Relaxed surfaces of NiVCuO4 (Cmcm)

Miller indices refer to the conventional cell with roughly a = 5.7 Å, b = 8.6 Å, c = 6.2 Å. A slab's termination, or an adsorbate's site, needn't be the most stable one. Unless it was free, the lattice is the bulk crystal's, which may come from another functional.

A (010) slab with CO added as an adsorbate (1 C, 4 Cu, 4 Ni, 17 O and 4 V atoms), relaxed in r2SCAN with the first 18 atoms held:
30
Lattice="5.6573 0 0 0 6.1298 0 0 0 23.3815" pbc="T T F"
O 0 0.218 5.999
O 0 2.846 5.999
Cu 0 4.597 6.104
V 0 1.532 7.008
O 1.494 1.532 8.069
O 4.163 1.532 8.069
Ni 2.829 0.018 8.439
Ni 2.829 3.047 8.439
O 1.476 4.597 8.463
O 4.181 4.597 8.463
V 0 4.597 9.434
Cu 0 1.532 9.573
O 2.829 0.177 10.411
O 2.829 2.888 10.411
O 0 3.242 10.471
O 0 5.953 10.47
Cu 2.829 4.597 11.309
V 2.829 1.532 11.448
O 1.348 1.532 12.377
Ni 0.033 3.086 12.445
Ni 0.033 6.108 12.445
O 4.297 1.532 12.475
O 1.363 4.597 12.805
O 4.362 4.597 12.755
V 2.892 4.597 13.842
Cu 4.02 1.532 14.652
O 2.957 3.195 14.726
O 2.957 5.999 14.727
C 5.533 1.533 15.614
O 0.729 1.533 16.36

A (010) slab with H2O added as an adsorbate (4 Cu, 2 H, 4 Ni, 17 O and 4 V atoms), relaxed in r2SCAN with the first 18 atoms held:
31
Lattice="5.6573 0 0 0 6.1298 0 0 0 23.3815" pbc="T T F"
O 0 0.218 5.999
O 0 2.846 5.999
Cu 0 4.597 6.104
V 0 1.532 7.008
O 1.494 1.532 8.069
O 4.163 1.532 8.069
Ni 2.829 0.018 8.439
Ni 2.829 3.047 8.439
O 1.476 4.597 8.463
O 4.181 4.597 8.463
V 0 4.597 9.434
Cu 0 1.532 9.573
O 2.829 0.177 10.411
O 2.829 2.888 10.411
O 0 3.242 10.471
O 0 5.953 10.47
Cu 2.829 4.597 11.309
V 2.829 1.532 11.448
O 1.369 1.544 12.429
O 4.288 1.544 12.43
Ni 0 3.056 12.432
Ni 0 6.125 12.552
O 1.346 4.551 12.812
O 4.312 4.551 12.812
V 2.829 4.546 13.844
O 0.001 0.329 14.621
Cu 2.831 1.516 14.612
O 2.83 3.257 14.882
O 2.829 5.886 14.876
H 0.793 6.106 15.059
H 4.871 6.103 15.062

A (010) slab (4 Cu, 4 Ni, 16 O and 4 V atoms), relaxed in r2SCAN with the first 18 atoms held:
28
Lattice="5.6573 0 0 0 6.1298 0 0 0 23.3815" pbc="T T F"
O 0 0.218 5.999
O 0 2.846 5.999
Cu 0 4.597 6.104
V 0 1.532 7.008
O 1.494 1.532 8.069
O 4.163 1.532 8.069
Ni 2.829 0.018 8.439
Ni 2.829 3.047 8.439
O 1.476 4.597 8.463
O 4.181 4.597 8.463
V 0 4.597 9.434
Cu 0 1.532 9.573
O 2.829 0.177 10.411
O 2.829 2.888 10.411
O 0 3.242 10.471
O 0 5.953 10.47
Cu 2.829 4.597 11.309
V 2.829 1.532 11.448
O 1.353 1.532 12.419
O 4.305 1.532 12.419
Ni 0 3.081 12.443
Ni 0 6.112 12.443
O 1.334 4.597 12.812
O 4.323 4.597 12.812
V 2.829 4.6 13.873
Cu 2.829 1.542 14.774
O 2.829 3.292 14.891
O 2.829 5.921 14.872

A (010) slab (4 Cu, 4 Ni, 16 O and 4 V atoms), relaxed in HSE06+D4 with the first 18 atoms held:
28
Lattice="5.6573 0 0 0 6.1298 0 0 0 23.3815" pbc="T T F"
O 0 0.218 5.999
O 0 2.846 5.999
Cu 0 4.597 6.104
V 0 1.532 7.008
O 1.494 1.532 8.069
O 4.163 1.532 8.069
Ni 2.829 0.018 8.439
Ni 2.829 3.047 8.439
O 1.476 4.597 8.463
O 4.181 4.597 8.463
V 0 4.597 9.434
Cu 0 1.532 9.573
O 2.829 0.177 10.411
O 2.829 2.888 10.411
O 0 3.242 10.471
O 0 5.953 10.47
Cu 2.829 4.597 11.309
V 2.829 1.532 11.448
O 1.374 1.532 12.404
O 4.284 1.532 12.404
Ni 0 3.092 12.451
Ni 0 6.102 12.451
O 1.341 4.597 12.867
O 4.316 4.597 12.867
V 2.829 4.597 13.899
Cu 2.829 1.533 14.848
O 2.829 3.305 14.896
O 2.829 5.891 14.895

A (010) slab with CO added as an adsorbate (1 C, 4 Cu, 4 Ni, 17 O and 4 V atoms), relaxed in HSE06+D4 with the first 18 atoms held:
30
Lattice="5.6573 0 0 0 6.1298 0 0 0 23.3815" pbc="T T F"
O 0 0.218 5.999
O 0 2.846 5.999
Cu 0 4.597 6.104
V 0 1.532 7.008
O 1.494 1.532 8.069
O 4.163 1.532 8.069
Ni 2.829 0.018 8.439
Ni 2.829 3.047 8.439
O 1.476 4.597 8.463
O 4.181 4.597 8.463
V 0 4.597 9.434
Cu 0 1.532 9.573
O 2.829 0.177 10.411
O 2.829 2.888 10.411
O 0 3.242 10.471
O 0 5.953 10.47
Cu 2.829 4.597 11.309
V 2.829 1.532 11.448
O 1.371 1.532 12.368
Ni 0.03 3.098 12.448
Ni 0.03 6.097 12.448
O 4.277 1.532 12.455
O 1.361 4.597 12.845
O 4.35 4.597 12.814
V 2.875 4.597 13.863
Cu 3.97 1.532 14.701
O 2.909 3.225 14.753
O 2.909 5.97 14.753
C 5.528 1.532 15.641
O 0.731 1.532 16.364

A (010) slab with H2O added as an adsorbate (4 Cu, 2 H, 4 Ni, 17 O and 4 V atoms), relaxed in HSE06+D4 with the first 18 atoms held:
31
Lattice="5.6573 0 0 0 6.1298 0 0 0 23.3815" pbc="T T F"
O 0 0.218 5.999
O 0 2.846 5.999
Cu 0 4.597 6.104
V 0 1.532 7.008
O 1.494 1.532 8.069
O 4.163 1.532 8.069
Ni 2.829 0.018 8.439
Ni 2.829 3.047 8.439
O 1.476 4.597 8.463
O 4.181 4.597 8.463
V 0 4.597 9.434
Cu 0 1.532 9.573
O 2.829 0.177 10.411
O 2.829 2.888 10.411
O 0 3.242 10.471
O 0 5.953 10.47
Cu 2.829 4.597 11.309
V 2.829 1.532 11.448
O 1.389 1.542 12.411
O 4.268 1.542 12.411
Ni 0 3.059 12.438
Ni 0 6.12 12.558
O 1.357 4.542 12.872
O 4.3 4.542 12.872
V 2.829 4.546 13.874
O 0 0.345 14.624
Cu 2.829 1.522 14.719
O 2.829 3.285 14.91
O 2.828 5.869 14.891
H 0.787 6.116 15.056
H 4.872 6.112 15.057
